Relaxed surfaces of BaCdSb2 (Pnma)

Miller indices refer to the conventional cell with roughly a = 23.4 Å, b = 4.6 Å, c = 4.6 Å. A slab's termination, or an adsorbate's site, needn't be the most stable one. Unless it was free, the lattice is the bulk crystal's, which may come from another functional.

A (401) slab (12 Ba, 12 Cd and 24 Sb atoms), relaxed in r2SCAN+rVV10 with the first 18 atoms held:
48
Lattice="4.5511 0 0 0 30.5804 0 0 0 26.799" pbc="T T F"
Cd 1.138 18.28 11.526
Sb 1.138 25.928 11.586
Sb 3.413 27.143 13.044
Cd 3.413 4.211 13.104
Ba 3.413 0.163 13.288
Sb 3.413 12.109 13.38
Cd 3.413 19.697 13.361
Ba 3.413 15.638 13.53
Sb 3.413 7.065 13.844
Sb 3.413 22.549 14.099
Sb 1.138 2.753 14.218
Sb 1.138 18.237 14.472
Ba 1.138 9.665 14.787
Sb 1.138 13.193 14.937
Cd 1.138 5.605 14.956
Ba 1.138 25.14 15.029
Cd 1.138 21.091 15.213
Sb 1.138 28.74 15.273
Sb 1.138 25.053 7.921
Sb 3.413 24.326 9.512
Ba 3.413 27.808 9.578
Cd 3.413 1.375 9.69
Sb 3.413 9.377 9.658
Cd 3.413 16.87 9.932
Ba 3.413 12.808 9.968
Sb 3.413 4.221 10.143
Sb 3.413 19.668 10.38
Sb 1.138 30.477 10.392
Sb 1.138 15.378 10.598
Ba 1.138 6.828 11.039
Cd 1.138 2.817 11.208
Ba 1.138 22.242 11.228
Sb 1.138 10.329 11.275
Ba 3.413 3.024 16.81
Cd 3.413 6.876 16.796
Sb 3.413 29.973 16.806
Cd 3.413 22.305 17.034
Sb 3.413 14.875 17.061
Ba 3.413 18.372 17.244
Sb 3.413 9.752 17.771
Sb 1.138 5.456 17.961
Sb 3.413 25.265 18.009
Sb 1.138 20.977 18.227
Ba 1.138 12.406 18.327
Cd 1.138 8.274 18.428
Ba 1.138 27.779 18.486
Cd 1.138 23.755 18.644
Sb 1.138 15.821 18.685

A (401) slab (12 Ba, 12 Cd and 24 Sb atoms), relaxed in r2SCAN+rVV10 with the first 16 atoms held:
48
Lattice="4.5511 0 0 0 30.5804 0 0 0 25.4016" pbc="T T F"
Cd 3.413 1.4 11.647
Sb 3.413 24.332 11.586
Ba 3.413 27.931 11.83
Sb 3.413 9.298 11.922
Cd 3.413 16.886 11.903
Ba 3.413 12.826 12.073
Sb 3.413 4.254 12.387
Sb 3.413 19.738 12.641
Sb 1.138 30.522 12.76
Sb 1.138 15.426 13.015
Ba 1.138 6.853 13.329
Cd 1.138 2.794 13.498
Sb 1.138 10.382 13.479
Ba 1.138 22.328 13.571
Cd 1.138 18.28 13.755
Sb 1.138 25.928 13.815
Sb 3.413 6.616 8.181
Ba 3.413 25.252 8.248
Cd 3.413 29.29 8.215
Sb 3.413 21.81 8.283
Ba 3.413 10.054 8.509
Cd 3.413 14.099 8.467
Sb 3.413 1.5 8.647
Sb 3.413 16.89 8.9
Sb 1.138 27.798 8.88
Sb 1.138 12.614 9.136
Ba 1.138 4.066 9.618
Cd 1.138 0.141 9.812
Sb 1.138 7.579 9.8
Sb 1.138 22.969 9.825
Ba 1.138 19.425 9.867
Cd 1.138 15.536 10.065
Cd 3.413 4.144 15.336
Ba 3.413 0.255 15.535
Sb 3.413 12.101 15.602
Cd 3.413 19.538 15.59
Sb 3.413 27.291 15.577
Ba 3.413 15.614 15.784
Sb 3.413 7.066 16.266
Sb 1.138 2.789 16.501
Sb 3.413 22.462 16.522
Sb 1.138 18.179 16.755
Cd 1.138 5.581 16.935
Ba 1.138 9.626 16.893
Sb 1.138 28.45 17.118
Sb 1.138 13.064 17.221
Cd 1.138 20.97 17.187
Ba 1.138 25.008 17.153

A (301) slab (12 Ba, 12 Cd and 24 Sb atoms), relaxed in r2SCAN+rVV10:
48
Lattice="4.5511 0 0 0 28.0126 0 0 0 28.8615" pbc="T T F"
Ba 3.413 21.745 8.173
Cd 3.413 25.686 8.563
Sb 1.138 24.13 9.064
Sb 3.413 0.355 9.343
Sb 3.413 5.467 9.551
Sb 1.138 19.386 9.608
Ba 3.413 8.82 10.322
Cd 1.138 26.898 10.395
Ba 1.138 2.773 10.632
Cd 3.413 12.834 10.735
Sb 1.138 11.283 11.234
Sb 3.413 20.377 11.232
Sb 1.138 6.212 11.285
Sb 3.413 15.532 11.523
Ba 3.413 23.936 12.023
Cd 3.413 27.917 12.312
Cd 1.138 14.048 12.549
Ba 1.138 17.948 12.773
Sb 1.138 26.331 13.308
Sb 3.413 2.626 13.362
Sb 3.413 7.601 13.613
Sb 1.138 21.573 13.623
Ba 3.413 11.109 14.15
Cd 1.138 1.046 14.401
Cd 3.413 15.067 14.461
Ba 1.138 5.003 14.712
Sb 1.138 8.511 15.249
Sb 3.413 22.553 15.239
Sb 1.138 13.487 15.499
Sb 3.413 17.794 15.554
Ba 3.413 26.177 16.088
Cd 3.413 2.065 16.312
Cd 1.138 16.208 16.55
Ba 1.138 20.189 16.839
Sb 1.138 0.581 17.339
Sb 3.413 4.829 17.628
Sb 3.413 9.901 17.577
Sb 1.138 23.748 17.629
Cd 1.138 3.279 18.126
Ba 3.413 13.339 18.23
Ba 1.138 7.293 18.54
Cd 3.413 17.227 18.467
Sb 1.138 10.646 19.311
Sb 3.413 24.739 19.254
Sb 1.138 15.758 19.518
Sb 3.413 19.996 19.797
Cd 1.138 18.44 20.299
Ba 1.138 22.38 20.689
